Relaxed point defects in Mg5NbRh6 (Cmmm)

Each is one defect in a periodic cell, named by the atoms that it adds and removes. Nearby atoms may have rearranged, and its site needn't be the most stable one. Unless it was free, the lattice is the bulk crystal's, which may come from another functional.

One interstitial He atom (HeMg10Nb2Rh12), relaxed in r2SCAN with the lattice free:
25
Lattice="2.1985 -6.6061 0.0003 6.6437 6.6223 0 -11.0646 -6.6306 6.283" pbc="T T T"
Mg 1.986 1.959 0.031
Mg 4.496 4.489 0.032
Rh 2.083 -4.519 1.53
Rh -0.047 -2.258 1.531
Rh 4.316 -2.184 1.537
Rh 4.362 2.029 1.536
Rh -0.091 -6.658 1.568
Rh 2.126 -0.12 1.569
Mg -4.488 -4.446 3.038
Mg -2.319 -2.348 3.038
Nb -0.082 -0.085 3.021
Nb -2.305 -6.7 3.1
Mg -0.113 -4.441 3.083
Mg 2.147 -2.337 3.083
Rh -6.649 -4.685 4.536
Rh -0.158 -2.108 4.536
Rh -4.498 -6.705 4.59
Rh -2.301 -4.532 4.625
Rh -4.506 -2.262 4.624
Rh -2.309 -0.089 4.589
He -5.632 -10.008 5.644
Mg -8.947 -8.919 6.206
Mg -6.725 -6.708 6.228
Mg -2.304 -6.7 6.209
Mg -4.504 -4.498 6.206
